Relaxed structures: amorphous SiO2/HfO2 with an oxide layer of 50% B and 50% C

Each slab has the added oxide between SiO2 below and HfO2 above. Learned potentials melted, quenched and relaxed it. DFT then relaxed only its middle, for up to 12 steps.

A slab (B4C4Hf24O110Si24), relaxed in r2SCAN:
166
Lattice="10.5 0 0 0 10.5 0 0 0 29" pbc="T T F"
O 8.869 8.301 5.023
O 10.175 5.834 5.144
O 0.759 0.532 5.28
O 0.396 3.266 5.326
O 6.502 7.397 5.27
O 6.655 10.052 5.273
O 6.299 2.237 5.409
O 8.28 4 5.424
O 0.887 8.255 5.585
Si 10.03 7.358 5.711
Si 7.415 8.677 5.667
Si 9.808 4.388 5.819
O 5.803 4.938 5.822
Si 6.811 3.659 6.016
Si 0.844 1.93 6.131
Si 6.358 0.833 6.254
Si 0.954 9.727 6.266
Si 6.037 6.415 6.465
O 2.39 1.992 6.694
O 2.43 9.941 6.934
O 4.859 0.7 6.97
O 4.779 7.23 7.107
O 7.738 0.859 7.153
O 10.222 1.77 7.33
O 9.678 7.114 7.274
O 7.6 8.695 7.309
O 10.159 9.803 7.288
Si 3.263 0.778 7.404
O 9.866 4.404 7.433
O 6.827 3.411 7.612
O 7.197 6.24 7.624
Si 9.21 0.554 7.8
Si 8.287 7.394 8.042
O 2.878 5.903 8.174
O 4.265 3.652 8.431
O 1.611 3.7 8.544
Si 3.914 7.117 8.45
Si 0.094 4.168 8.839
Si 5.847 3.43 8.907
Si 2.956 4.468 8.895
O 3.157 0.922 9.005
O 3.104 8.397 8.995
O 8.993 0.315 9.415
O 5.954 1.958 9.561
O 0.052 5.583 9.597
O 8.657 7.527 9.566
O 4.795 6.616 9.731
O 10.065 3.09 9.919
O 6.349 4.437 10.109
O 0.741 8.025 10.116
Si 10.043 6.95 10.215
Si 2.28 8.397 10.411
O 3.035 4.779 10.487
Si 2.908 0.823 10.6
Si 8.727 0.274 11.038
O 1.762 1.893 11.029
Si 3.917 6.047 11
O 2.332 9.872 11.019
Si 5.86 1.539 11.123
O 4.357 0.951 11.344
Si 0.266 2.504 11.28
O 7.141 0.557 11.38
O 2.987 7.316 11.425
O 9.7 1.371 11.74
O 9.556 6.76 11.727
Si 6.178 4.437 11.758
O 9.135 9.386 11.795
O 5.96 2.851 12.09
O 4.901 5.426 12.104
O 0.388 3.643 12.402
O 7.296 5.028 12.732
Si 9.541 8.087 12.678
O 1.258 5.78 12.956
B 0.353 4.78 13.16
O 0.568 8.104 13.281
B 1.27 6.968 13.691
O 5.293 7.993 13.679
O 8.503 7.695 13.828
O 9.928 4.935 14.167
Hf 8.2 5.809 14.331
C 4.933 7.079 14.289
O 1.504 0.434 14.694
O 5.096 0.408 14.731
O 1.979 7.004 14.825
O 4.598 6.138 14.9
O 8.342 1.52 15.233
C 7.934 2.597 15.294
O 7.481 3.672 15.306
C 5.831 10.232 15.302
C 0.729 10.296 15.259
O 6.629 9.565 15.843
O 10.423 9.66 15.819
O 7.641 6.382 16.119
Hf 2.79 6.794 16.601
O 3.944 8.368 16.654
B 8.579 6.712 17.107
O 9.495 5.783 17.471
O 4.275 5.666 17.639
O 8.597 8.042 17.577
O 1.521 7.994 17.666
O 1.722 5.411 17.807
O 1.524 2.902 17.948
O 1.572 0.011 18.009
O 8.643 0.035 18.019
O 8.755 2.893 17.973
O 5.083 10.497 17.959
Hf 6.924 9.421 18.143
Hf 3.232 9.339 18.249
Hf 10.305 4.082 18.311
Hf 10.307 9.225 18.292
O 5.237 3.179 18.353
Hf 3.227 3.991 18.395
O 6.173 7.853 18.956
B 6.226 3.628 19.236
Hf 1.498 1.43 19.521
Hf 8.665 1.517 19.468
Hf 4.963 6.45 19.453
O 3.303 7.7 19.458
Hf 5.054 1.299 19.555
Hf 1.379 6.661 19.555
O 3.309 2.417 19.703
O 6.377 4.897 19.69
O 10.485 7.981 19.743
O 6.825 2.542 19.848
O 10.328 0.062 19.901
O 10.367 2.571 19.859
O 6.831 10.482 19.884
O 0.097 5.144 19.962
O 3.276 5.127 20.003
O 3.401 10.456 19.969
O 1.582 1.109 21.616
O 5.086 1.104 21.616
O 8.591 1.108 21.62
O 1.586 6.36 21.628
O 5.088 6.355 21.625
O 8.593 6.357 21.624
O 1.589 3.832 21.824
O 5.086 3.828 21.814
O 8.591 3.831 21.819
O 1.59 9.079 21.816
O 5.091 9.077 21.81
O 8.594 9.08 21.814
Hf 3.339 4.946 22.112
Hf 6.838 4.945 22.105
Hf 10.34 4.949 22.113
Hf 3.34 10.194 22.096
Hf 6.842 10.195 22.099
Hf 10.341 10.199 22.102
Hf 1.588 2.357 23.206
Hf 5.087 2.357 23.201
Hf 8.588 2.359 23.206
Hf 1.591 7.613 23.211
Hf 5.092 7.611 23.206
Hf 8.593 7.611 23.207
O 3.336 1.064 23.567
O 6.838 1.064 23.572
O 10.338 1.066 23.577
O 3.34 3.505 23.639
O 6.835 3.506 23.629
O 10.338 3.508 23.638
O 3.34 6.318 23.582
O 6.843 6.315 23.577
O 10.34 6.319 23.586
O 3.344 8.76 23.63
O 6.842 8.758 23.628
O 10.342 8.762 23.634

A slab (B4C4Hf24O110Si24), relaxed in r2SCAN:
166
Lattice="10.5 0 0 0 10.5 0 0 0 29" pbc="T T F"
O 4.819 0.511 5.032
O 2.461 5.691 5.196
O 5.513 8.206 5.184
O 7.657 6.452 5.337
O 1.726 8.403 5.299
O 7.354 10.024 5.3
O 10.147 10.12 5.272
O 2.208 0.648 5.36
O 3.628 3.132 5.386
O 5.112 5.533 5.373
O 10.402 6.494 5.566
Si 5.764 9.775 5.628
Si 3.611 1.467 5.709
Si 3.704 4.766 5.799
Si 6.106 6.777 5.776
Si 1.471 6.856 5.834
Si 1.202 9.896 5.779
Si 8.765 9.824 6.117
Si 8.962 6.721 6.308
O 8.879 8.307 6.713
O 5.441 9.821 7.235
O 8.666 0.412 7.307
O 3.866 1.414 7.309
O 3.632 4.993 7.419
O 1.766 6.825 7.443
O 6.324 6.992 7.381
O 1.096 9.805 7.383
O 8.414 3.063 7.454
O 8.94 5.704 7.588
Si 5.03 0.634 8.126
Si 7.987 1.631 8.103
O 6.371 1.542 8.176
Si 3.048 6.274 8.264
Si 8.961 4.293 8.384
O 4.09 7.516 8.462
O 0.04 3.918 8.745
Si 5.666 7.386 8.793
O 0.855 1.331 8.861
Si 0.779 10.221 8.892
O 4.39 0.34 9.573
Si 0.922 2.798 9.552
O 6.252 8.698 9.567
O 9.866 9.811 9.646
O 8.499 1.657 9.653
O 2.677 5.793 9.747
O 0.21 6.924 9.662
C 9.562 7.052 9.702
O 2.493 3.052 9.784
O 8.176 4.463 9.797
O 5.826 6.116 9.757
O 8.413 7.167 9.764
O 1.835 9.36 9.76
O 4.806 4.196 10.883
O 0.113 2.67 10.96
Si 9.151 1.994 11.098
Si 3.464 3.361 11.079
Si 4.256 0.332 11.195
Si 6.529 8.819 11.184
Si 9.532 9.748 11.248
Si 5.539 5.831 11.336
Si 1.863 8.918 11.319
Si 8.056 4.476 11.41
Si 2.757 5.945 11.357
O 8.12 9.046 11.53
O 3.87 1.854 11.665
O 2.032 7.36 11.652
O 5.672 10.15 11.704
O 3.084 9.864 11.836
O 2.417 4.424 11.914
O 6.151 7.453 11.892
O 9.334 0.676 11.971
O 8.195 2.964 11.958
O 9.355 5.298 12.002
O 0.374 9.181 11.98
O 6.781 5.089 12.127
O 4.158 6.25 12.093
B 9.785 5.606 13.213
O 0.354 6.428 13.421
O 4.365 3.672 14.012
O 0.123 2.92 14.226
O 4.093 8.624 14.237
C 3.938 4.659 14.419
C 5.232 8.425 14.412
O 9.146 5.266 14.473
O 6.367 8.254 14.705
O 3.528 5.635 14.891
C 0.816 2.489 15.1
O 7.578 2.489 15.341
Hf 0.203 6.902 15.266
O 2.08 2.645 15.381
B 8.346 8.938 15.42
O 6.213 5.479 15.451
O 8.164 10.179 15.476
Hf 7.89 4.343 15.642
O 8.81 7.767 15.559
O 1.159 8.56 15.778
O 0.282 1.679 16.137
O 1.168 5.489 16.228
Hf 8.721 1.378 16.461
B 6.018 5.932 16.678
Hf 2.07 1.992 17.342
O 8.984 3.5 17.284
O 5.196 6.816 17.287
O 7.017 5.314 17.535
O 3.732 3.015 17.604
Hf 1.183 9.008 17.625
O 10.157 10.34 17.704
O 10.466 7.163 17.802
O 2.673 10.475 17.873
Hf 1.568 5.726 18.067
O 7.912 1.079 18.241
O 1.106 3.612 18.206
O 2.595 7.553 18.25
B 7.098 5.369 18.905
Hf 4.369 7.05 19.034
Hf 9.805 3.651 19.086
O 3.301 5.307 19.24
O 8.196 8.701 19.28
Hf 9.098 0.027 19.358
O 8.369 5.348 19.406
O 2.449 1.839 19.535
Hf 3.733 3.335 19.514
Hf 9.432 7.251 19.504
Hf 3.729 0.223 19.64
O 0.341 5.429 19.74
O 5.962 5.511 19.657
O 4.732 8.929 19.696
O 5.052 1.744 19.784
O 10.127 1.84 19.808
O 0.341 8.833 19.779
O 2.16 0.109 21.346
O 2.159 3.596 21.345
O 2.154 7.095 21.345
O 7.415 0.106 21.364
O 7.411 3.597 21.363
O 7.407 7.1 21.363
O 10.129 3.596 21.55
O 4.881 7.1 21.549
O 10.126 7.095 21.546
O 4.886 0.101 21.555
O 10.132 0.098 21.551
O 4.886 3.599 21.555
Hf 0.747 1.848 21.832
Hf 6.001 1.85 21.849
Hf 0.743 5.346 21.829
Hf 5.997 5.349 21.845
Hf 0.741 8.847 21.828
Hf 5.996 8.849 21.846
Hf 3.409 0.101 22.934
Hf 8.665 0.096 22.946
Hf 3.406 3.598 22.936
Hf 8.663 3.594 22.946
Hf 3.405 7.098 22.934
Hf 8.661 7.095 22.945
O 7.369 1.849 23.325
O 2.115 1.853 23.307
O 2.112 5.35 23.302
O 7.365 5.348 23.319
O 7.366 8.849 23.32
O 2.112 8.85 23.297
O 4.555 1.848 23.368
O 9.813 1.845 23.366
O 9.808 5.345 23.364
O 4.551 5.351 23.363
O 4.551 8.849 23.365
O 9.809 8.843 23.361

A slab (B4C4Hf24O110Si24), relaxed in r2SCAN:
166
Lattice="10.5 0 0 0 10.5 0 0 0 29" pbc="T T F"
O 3.032 5.545 5.018
O 3.666 2.724 5.095
O 1.016 7.548 5.053
O 10.329 9.98 5.244
O 8.821 7.913 5.319
O 6.169 8.656 5.443
O 4.324 0.111 5.479
O 1.853 0.997 5.626
O 9.912 2.078 5.739
O 6.963 6.157 5.683
Si 2.386 6.914 5.7
O 3.54 8.05 5.681
Si 10.304 8.427 5.721
Si 3.625 4.202 5.785
Si 3.38 1.358 5.947
Si 7.364 7.682 5.987
Si 4.714 9.126 6.024
Si 0.332 0.782 6.062
O 7.902 3.769 6.171
O 5.187 4.408 6.152
O 10.488 4.592 6.463
Si 6.7 4.818 6.529
Si 9.413 3.357 6.607
O 2.556 3.998 7.008
O 1.871 6.428 7.184
Si 1.29 4.928 7.42
O 10.494 8.426 7.352
O 3.558 1.579 7.553
O 7.48 7.823 7.586
O 4.841 9.188 7.626
O 0.295 0.471 7.665
O 6.757 5.049 8.14
O 9.469 2.91 8.168
Si 10.331 9.633 8.441
O 4.723 3.605 8.768
Si 4.291 2.048 8.896
O 0.922 4.535 8.924
O 8.779 9.658 8.902
O 5.47 0.922 9.067
Si 7.739 8.421 9.07
Si 5.132 9.82 9.067
Si 10.306 3.465 9.426
Si 5.756 4.702 9.371
O 6.392 9.043 9.691
O 0.69 9.44 9.784
O 3.8 9.525 9.932
O 5.032 6.046 9.969
O 3.355 1.91 10.204
O 8.294 7.337 10.158
O 0.472 2.255 10.264
O 9.381 4.299 10.441
O 6.427 3.945 10.66
Si 0.566 9.407 11.402
O 2.885 5.962 11.493
Si 4.425 6.415 11.464
Si 3.601 9.304 11.522
Si 8.729 7.33 11.737
Si 3.515 1.747 11.804
Si 0.507 1.921 11.858
O 4.49 7.987 11.885
O 10.069 8.233 11.881
O 2.056 9.052 11.922
O 0.076 0.352 12.002
Si 9.885 4.57 11.96
Si 5.785 3.925 12.147
O 0.859 5.134 12.124
O 4.019 0.238 12.214
O 4.613 2.822 12.323
O 2.039 2.049 12.418
O 8.911 5.821 12.362
O 5.25 5.429 12.481
B 2.032 5.695 12.549
O 10.018 3.025 12.591
O 7.525 7.984 12.612
O 6.958 3.641 13.244
O 2.326 5.928 13.836
B 7.398 7.737 13.95
O 6.095 7.535 14.422
B 6.826 4.13 14.501
O 8.45 7.571 14.77
O 5.54 3.867 15.101
O 7.754 4.722 15.215
O 5.709 0.735 15.271
O 9.965 1.689 15.446
C 4.622 4.69 15.509
C 4.679 0.352 15.638
O 4.845 5.974 15.643
B 5.913 6.92 15.611
O 3.482 4.278 15.729
O 0.146 6.058 15.722
Hf 2.106 5.999 15.858
C 9.002 1.902 16.031
O 3.636 10.454 15.995
Hf 8.807 6.181 16.157
O 2.784 7.748 16.441
O 8.002 2.09 16.625
O 6.645 7.162 16.72
O 1.782 5.235 17.704
O 8.489 4.692 17.851
O 9.044 7.244 17.899
O 2.484 2.108 18.027
O 5.496 4.641 18.002
Hf 3.38 8.718 18.042
O 5.422 9.761 17.998
O 4.764 2.019 18.089
O 1.554 9.931 18.091
O 8.72 9.676 18.244
Hf 6.979 3.483 18.281
Hf 6.984 8.394 18.39
C 3.588 2.128 18.619
Hf 0.115 8.468 18.651
O 4.786 7.44 18.77
O 2.012 7.615 19.038
O 7.119 1.703 19.309
O 10.35 1.671 19.304
Hf 5.324 0.482 19.609
Hf 1.592 0.774 19.578
Hf 1.637 5.657 19.57
Hf 5.272 5.758 19.618
Hf 8.869 5.766 19.606
Hf 8.776 0.57 19.675
O 7.126 6.937 19.72
O 3.563 1.948 19.929
O 10.382 7.039 19.995
O 3.535 9.907 19.951
O 7.056 4.395 20.078
O 10.468 4.526 20.11
O 3.484 4.896 20.109
O 6.931 9.732 20.125
O 0.022 9.784 20.172
O 1.743 0.456 21.765
O 5.25 0.457 21.76
O 8.753 0.452 21.769
O 1.739 5.703 21.765
O 5.248 5.702 21.761
O 8.745 5.702 21.765
O 5.251 8.432 21.945
O 1.743 3.178 21.954
O 5.246 3.181 21.954
O 8.744 3.174 21.954
O 1.747 8.431 21.956
O 8.753 8.427 21.956
Hf 3.494 4.299 22.247
Hf 6.997 4.299 22.248
Hf 10.492 4.297 22.247
Hf 3.5 9.55 22.243
Hf 7.004 9.55 22.243
Hf 0 9.55 22.254
Hf 1.746 1.714 23.346
Hf 5.247 1.715 23.343
Hf 8.746 1.714 23.349
Hf 1.744 6.964 23.346
Hf 5.247 6.967 23.338
Hf 8.746 6.962 23.347
O 0.001 0.425 23.726
O 3.502 0.426 23.711
O 6.998 0.426 23.712
O 3.495 5.678 23.711
O 6.997 5.677 23.717
O 10.494 5.673 23.717
O 3.495 2.867 23.774
O 6.995 2.868 23.778
O 10.494 2.866 23.774
O 3.501 8.117 23.768
O 6.995 8.118 23.769
O 10.497 8.115 23.782

A slab (B4C4Hf24O110Si24), relaxed in r2SCAN:
166
Lattice="10.5 0 0 0 10.5 0 0 0 30" pbc="T T F"
O 9.397 2.346 5.454
O 0.727 4.237 5.487
O 8.346 4.826 5.46
O 1.41 1.772 5.923
Si 9.644 3.925 5.855
O 10.32 10.194 5.944
O 3.377 3.662 6.131
O 6.551 6.678 6.067
Si 10.37 1.303 6.239
Si 1.814 3.294 6.333
O 2.364 9.515 6.448
Si 7.235 5.285 6.577
O 6.019 4.172 6.722
O 4.699 8.564 6.672
Si 0.819 9.331 6.899
O 4.219 6.012 6.992
Si 4.443 4.417 7.115
Si 5.361 7.169 7.059
O 0.429 7.787 7.228
O 9.6 4.135 7.442
Si 3.451 9.07 7.577
O 9.992 1.498 7.821
O 1.483 3.366 7.931
O 7.773 5.666 8.086
O 2.749 7.837 8.414
O 0.869 9.965 8.399
O 4.112 3.984 8.639
Si 0.24 4.218 8.561
Si 1.226 7.245 8.576
O 5.928 7.349 8.587
O 4.053 10.207 8.579
O 0.948 5.666 8.672
Si 10.428 0.563 9.074
Si 7.181 6.598 9.273
O 9.058 10.437 9.632
O 6.428 0.371 9.767
O 9.906 3.778 9.88
O 0.493 7.765 9.886
Si 4.89 10.38 9.939
O 8.184 7.678 9.974
Si 3.629 4.131 10.199
O 0.8 1.205 10.282
O 2.219 3.368 10.482
O 6.691 5.619 10.462
Si 7.84 0.417 10.581
O 3.316 5.692 10.59
O 4.111 1.001 10.799
O 4.709 9.016 10.808
O 8.259 1.922 11.086
Si 9.25 3.229 11.271
Si 1.411 2.269 11.361
O 4.656 3.635 11.401
Si 0.811 7.942 11.433
Si 8.384 8.225 11.518
O 2.04 8.985 11.496
O 7.717 9.708 11.682
O 8.416 4.405 12.015
Si 7.247 5.542 11.982
O 9.911 8.424 12.042
Si 3.591 8.842 11.982
O 0.087 2.847 12.124
Si 2.884 6.134 12.105
O 1.321 6.557 12.133
Si 3.885 1.01 12.403
O 7.77 7.019 12.427
O 2.44 1.756 12.524
O 3.792 7.38 12.583
Si 4.722 4.245 12.943
O 6.039 5.182 12.975
O 3.735 10.029 13.045
O 5.283 1.44 13.089
O 3.275 4.965 13.14
B 5.555 2.141 14.243
O 4.865 3.34 14.276
O 6.402 1.736 15.193
O 5.094 7.79 15.178
O 1.011 3.14 15.251
C 6.177 7.772 15.557
O 10.239 6.867 15.8
O 7.274 7.775 15.925
O 2.283 9.607 15.992
C 1.423 3.729 16.151
C 9.56 6.141 16.378
C 2.201 0.086 16.607
O 8.877 5.366 16.931
O 8.621 0.299 17.135
Hf 6.777 1.294 17.101
O 1.821 4.366 17.05
O 2.103 1.073 17.222
O 5.359 10.466 17.444
O 5.042 5.781 17.52
O 8.715 2.561 17.804
B 9.234 1.291 17.869
O 6.12 2.886 18.091
B 4.209 6.598 18.155
O 4.308 7.882 18.576
O 10.063 0.794 18.88
Hf 5.325 4.368 19.008
O 3.249 5.916 18.976
O 3.505 3.255 19.1
O 0.14 5.683 19.086
O 7.134 8.368 19.055
O 10.383 8.444 19.08
O 7.112 0.473 19.203
O 0.284 3.232 19.159
Hf 9.025 4.382 19.154
O 7.186 5.299 19.236
Hf 5.434 9.599 19.214
Hf 8.816 9.541 19.438
Hf 1.845 4.389 19.549
O 3.38 10.38 19.628
B 2.339 9.819 20.33
Hf 0.035 7.114 20.54
Hf 0.033 1.825 20.599
Hf 3.676 1.855 20.595
O 8.712 2.954 20.592
Hf 7.089 6.949 20.577
O 2.134 8.488 20.58
Hf 7.04 1.776 20.696
O 5.423 2.961 20.72
Hf 3.703 7.102 20.664
O 5.244 5.66 20.938
O 5.352 8.21 20.907
O 1.597 0.288 21.006
O 5.353 0.451 21.037
O 1.897 2.885 20.992
O 8.942 5.667 20.991
O 8.759 8.171 20.979
O 8.889 0.405 21.1
O 1.861 5.778 21.091
O 0.078 1.568 22.72
O 3.584 1.564 22.718
O 7.084 1.566 22.718
O 0.077 6.819 22.732
O 3.583 6.816 22.73
O 7.085 6.818 22.731
O 0.086 4.292 22.925
O 3.586 4.29 22.921
O 7.088 4.291 22.923
O 0.085 9.539 22.918
O 3.586 9.537 22.915
O 7.087 9.538 22.918
Hf 1.836 0.153 23.201
Hf 5.337 0.152 23.201
Hf 8.835 0.156 23.203
Hf 1.836 5.405 23.215
Hf 5.338 5.404 23.215
Hf 8.836 5.408 23.218
Hf 0.086 2.816 24.307
Hf 3.586 2.815 24.304
Hf 7.087 2.815 24.306
Hf 0.085 8.072 24.314
Hf 3.586 8.071 24.31
Hf 7.086 8.07 24.312
O 1.835 1.522 24.672
O 5.336 1.521 24.673
O 8.834 1.523 24.678
O 1.839 3.963 24.738
O 5.336 3.962 24.736
O 8.838 3.964 24.739
O 1.833 6.776 24.685
O 5.335 6.775 24.686
O 8.833 6.776 24.693
O 1.837 9.218 24.732
O 5.335 9.218 24.733
O 8.836 9.219 24.735

A slab (B4C4Hf24O110Si24), relaxed in r2SCAN:
166
Lattice="10.5 0 0 0 10.5 0 0 0 30" pbc="T T F"
O 9.19 0.723 5.43
O 6.332 1.3 5.409
O 3.861 0.31 5.572
O 1.359 10.039 5.656
O 3.289 8.157 5.836
O 3.444 5.372 5.989
Si 7.74 1.018 6.183
Si 2.856 9.693 6.218
Si 10.483 0.13 6.301
Si 4.929 1.329 6.263
O 4.402 2.863 6.343
Si 3.821 6.833 6.615
O 5.456 6.79 6.632
Si 3.469 4.04 6.938
O 7.414 4.981 6.902
O 1.947 3.514 6.988
O 8.003 7.577 6.998
O 7.447 10.14 6.965
O 9.841 3.925 7.136
O 0.426 1.409 7.171
O 7.867 2.301 7.17
O 9.927 9.384 7.174
Si 6.879 6.454 7.327
Si 0.567 2.962 7.562
Si 8.284 3.799 7.598
Si 8.409 9.022 7.603
O 5.157 0.792 7.796
O 3.045 9.826 7.849
O 3.082 6.84 8.093
O 3.98 4.497 8.443
O 5.314 8.679 8.616
Si 4.472 10.071 8.622
O 6.716 6.516 8.946
O 0.556 2.949 9.18
O 8.104 3.951 9.19
O 8.279 9.181 9.195
Si 3.533 5.854 9.277
Si 5.822 7.63 9.745
O 7.319 1.02 10.045
O 4.37 0.013 10.184
O 2.767 1.988 10.21
Si 7.393 2.73 10.21
O 2.262 5.526 10.193
O 4.596 6.668 10.237
O 5.893 3.377 10.386
Si 1.236 2.437 10.535
Si 7.596 9.909 10.459
O 6.461 8.702 10.814
Si 3.696 1.081 11.197
O 0.49 1.224 11.308
O 8.187 2.796 11.62
O 1.315 3.568 11.678
Si 2.193 4.915 11.685
Si 5.125 3.576 11.836
O 8.53 9.794 11.76
O 3.78 4.522 12.014
O 4.656 2.03 12.1
O 2.762 0.326 12.284
O 0.575 9.37 12.33
Si 1.168 0.351 12.512
O 9.002 5.054 12.451
O 1.227 5.895 12.548
Si 7.945 3.863 12.815
O 6.31 4.161 12.803
O 9.513 7.44 12.784
Si 9.55 9.029 12.755
Si 10.179 6 13.093
C 6.159 8.778 13.619
O 5.718 9.857 13.563
O 6.602 7.702 13.697
O 0.781 0.828 14.04
O 3.652 7.116 14.081
O 9.261 9.672 14.218
O 8.309 3.395 14.319
O 10.287 5.64 14.673
C 4.202 6.416 14.836
O 2.97 3.301 14.859
Si 10.393 10.441 15.11
O 4.744 5.717 15.601
Hf 9.037 4.576 15.701
C 2.871 2.783 15.876
O 0.73 9.362 16.007
O 5.629 1.134 16.31
O 7.756 5.928 16.32
O 9.677 0.721 16.373
C 5.758 10.497 16.465
O 5.899 9.353 16.598
O 2.765 2.241 16.902
O 9.7 3.715 17.295
B 7.164 5.698 17.491
O 8.862 8.327 17.626
Hf 10.198 9.786 17.685
O 6.501 4.577 17.813
O 2.416 4.782 17.762
B 2.452 6.064 18.194
B 7.851 8.028 18.418
O 3.625 6.734 18.481
O 7.372 6.68 18.56
O 1.337 6.774 18.662
O 1.332 9.743 18.825
O 4.092 10.459 18.789
O 0.951 1.9 18.939
O 7.828 1.859 18.977
Hf 9.684 2.986 19.101
O 4.455 2.676 19.219
Hf 2.478 3.354 19.187
Hf 3.05 8.841 19.255
O 7.311 8.919 19.309
Hf 6.363 3.342 19.377
O 4.961 8.215 19.668
O 9.621 10.25 19.785
O 0.574 4.252 19.906
O 8.315 4.256 19.945
B 6.15 8.718 20.219
O 2.955 4.918 20.423
Hf 4.444 6.317 20.447
Hf 0.988 0.579 20.489
Hf 7.92 0.55 20.53
Hf 4.382 0.893 20.484
O 5.965 4.992 20.511
Hf 1.051 6.057 20.533
Hf 7.874 6.03 20.604
O 9.689 6.902 20.899
O 2.765 10.027 20.901
O 6.075 10.004 20.855
O 9.673 1.893 21.031
O 6.254 2.022 21.026
O 2.6 2.06 20.955
O 2.67 7.391 20.999
O 6.446 7.494 21.105
O 0.957 0.855 22.671
O 4.454 0.856 22.673
O 7.956 0.855 22.672
O 0.958 6.106 22.675
O 4.455 6.105 22.676
O 7.953 6.107 22.676
O 0.955 3.377 22.864
O 4.455 3.377 22.868
O 7.956 3.377 22.866
O 0.955 8.627 22.866
O 4.458 8.629 22.865
O 7.954 8.627 22.869
Hf 2.704 2.259 23.157
Hf 6.205 2.26 23.157
Hf 9.705 2.259 23.156
Hf 2.706 7.509 23.159
Hf 6.204 7.508 23.162
Hf 9.705 7.509 23.16
Hf 0.956 4.843 24.254
Hf 4.455 4.843 24.257
Hf 7.955 4.843 24.255
Hf 0.956 10.094 24.253
Hf 4.457 10.094 24.254
Hf 7.956 10.092 24.255
O 2.704 0.883 24.629
O 6.206 0.877 24.624
O 9.705 0.879 24.625
O 2.705 6.133 24.632
O 6.202 6.128 24.631
O 9.705 6.13 24.629
O 2.703 3.692 24.683
O 6.206 3.688 24.686
O 9.706 3.69 24.684
O 2.707 8.943 24.682
O 6.204 8.937 24.691
O 9.706 8.939 24.687

A slab (B4C4Hf24O110Si24), relaxed in r2SCAN:
166
Lattice="10.5 0 0 0 10.5 0 0 0 30" pbc="T T F"
O 3.067 4.83 5.493
O 5.625 4.54 5.613
O 4.667 7.1 5.561
O 2.52 8.545 5.688
O 5.421 1.825 5.873
O 1.335 2.779 5.902
O 0.708 10.421 5.945
Si 4.436 5.567 6.007
O 0.04 7.7 6.022
O 4.965 9.688 6.005
O 9.241 5.176 6.133
Si 4.02 8.399 6.297
O 3.071 0.876 6.394
O 7.597 3.036 6.372
Si 1.106 8.886 6.405
Si 1.522 1.25 6.508
Si 5.995 3.208 6.477
Si 2.011 4.146 6.535
Si 4.64 0.647 6.639
Si 10.241 6.297 6.8
O 1.077 5.396 6.989
Si 8.636 4.002 7.102
O 4.352 5.691 7.627
O 9.753 3.099 7.843
O 2.792 3.655 7.888
O 3.855 8.33 7.927
O 5.402 3.393 8.002
O 1.316 8.785 8.032
O 1.115 1.322 8.053
O 5.012 0.699 8.223
O 9.558 6.74 8.22
O 7.817 4.798 8.259
Si 4.153 4.334 8.486
Si 10.461 2.067 8.861
Si 2.661 8.774 8.949
Si 8.626 5.834 9.188
O 9.475 0.917 9.446
O 2.971 10.252 9.525
Si 4.357 0.571 9.681
O 4.028 4.759 10.027
O 0.662 2.819 10.103
O 7.573 6.611 10.124
O 9.621 5.015 10.165
O 2.604 7.862 10.289
O 3.959 1.978 10.398
O 5.346 10.306 10.724
Si 9.542 0.219 10.899
O 0.013 9.399 10.972
O 8.086 10.155 11.29
Si 4.26 5.088 11.595
Si 0.571 2.604 11.701
Si 9.777 5.278 11.747
Si 7.161 6.316 11.677
O 5.765 5.578 11.836
O 6.905 2.61 11.919
O 10.363 6.774 11.908
Si 2.914 7.831 11.9
O 10.032 1.374 11.957
Si 3.601 2.208 11.972
O 3.273 6.256 12.155
Si 0.048 8.35 12.232
O 2.015 2.175 12.25
O 7.105 7.764 12.337
Si 5.054 10.123 12.322
O 4.099 3.691 12.404
O 0.102 4.027 12.361
O 8.283 5.366 12.382
O 4.121 8.791 12.409
Si 7.758 9.208 12.566
O 1.596 8.345 12.736
O 4.281 0.984 12.813
C 7.023 2.844 13.059
O 9.278 8.868 13.182
O 6.444 9.982 13.191
O 7.165 3.069 14.187
O 1.141 0.673 14.839
C 1.994 10.396 15.023
O 7.176 6.182 15.168
O 2.841 9.615 15.201
O 10.107 3.172 15.489
C 8.016 6.15 15.971
O 8.088 9.137 16.313
C 10.106 3.095 16.637
O 10.444 9.166 16.668
B 9.211 9.843 16.716
O 8.878 6.106 16.778
O 4.972 10.306 17.111
O 9.08 0.592 17.234
O 2.877 1.104 17.44
O 5.657 7.336 17.436
Hf 6.513 9.093 17.476
O 1.478 7.546 17.637
B 0.389 8.34 17.65
B 3.849 0.184 17.729
O 10.111 3.063 17.814
O 10.121 8.32 18.851
O 3.755 5.159 19.041
O 3.56 10.153 19.035
O 7.235 10.314 19.043
Hf 8.707 1.258 19.112
O 7.236 2.553 19.138
O 7.329 7.871 19.134
O 7.351 5.368 19.229
O 0.283 0.47 19.322
Hf 2.139 1.228 19.321
O 0.203 5.589 19.255
Hf 2.146 6.538 19.252
Hf 5.55 6.62 19.292
O 3.79 7.635 19.331
Hf 8.954 6.662 19.574
O 4.028 2.039 19.924
O 1.797 3.066 20.068
O 9.284 2.883 20.511
Hf 7.373 3.878 20.586
O 1.754 8.088 20.622
Hf 0.167 9.408 20.646
B 5.102 1.675 20.692
Hf 3.802 4.03 20.678
Hf 0.264 4.19 20.725
Hf 3.646 9.075 20.7
Hf 7.314 9.208 20.729
O 5.546 8.218 20.869
O 2.069 0.11 21.141
O 8.899 0.171 21.061
O 5.382 0.39 21.109
O 5.437 5.335 21.078
O 9.029 8.071 21.056
O 5.652 2.811 21.243
O 2.102 5.367 21.151
O 8.994 5.379 21.196
O 0.259 4.24 22.813
O 3.756 4.238 22.814
O 7.256 4.239 22.812
O 0.258 9.49 22.811
O 3.756 9.489 22.812
O 7.258 9.489 22.809
O 0.259 1.517 23.006
O 3.758 1.516 23.006
O 7.257 1.516 23.005
O 0.259 6.767 23.006
O 3.758 6.765 23.009
O 7.259 6.766 23.005
Hf 2.007 0.403 23.296
Hf 5.507 0.403 23.295
Hf 9.008 0.404 23.294
Hf 2.007 5.652 23.298
Hf 5.508 5.652 23.297
Hf 9.008 5.653 23.297
Hf 0.259 2.988 24.395
Hf 3.758 2.988 24.397
Hf 7.258 2.988 24.396
Hf 0.258 8.24 24.396
Hf 3.759 8.238 24.396
Hf 7.259 8.239 24.393
O 2.009 1.841 24.82
O 5.508 1.843 24.82
O 9.007 1.841 24.819
O 2.005 4.283 24.772
O 5.507 4.284 24.771
O 9.008 4.282 24.769
O 2.008 7.092 24.822
O 5.51 7.094 24.819
O 9.008 7.092 24.821
O 2.006 9.534 24.77
O 5.509 9.534 24.769
O 9.006 9.533 24.767
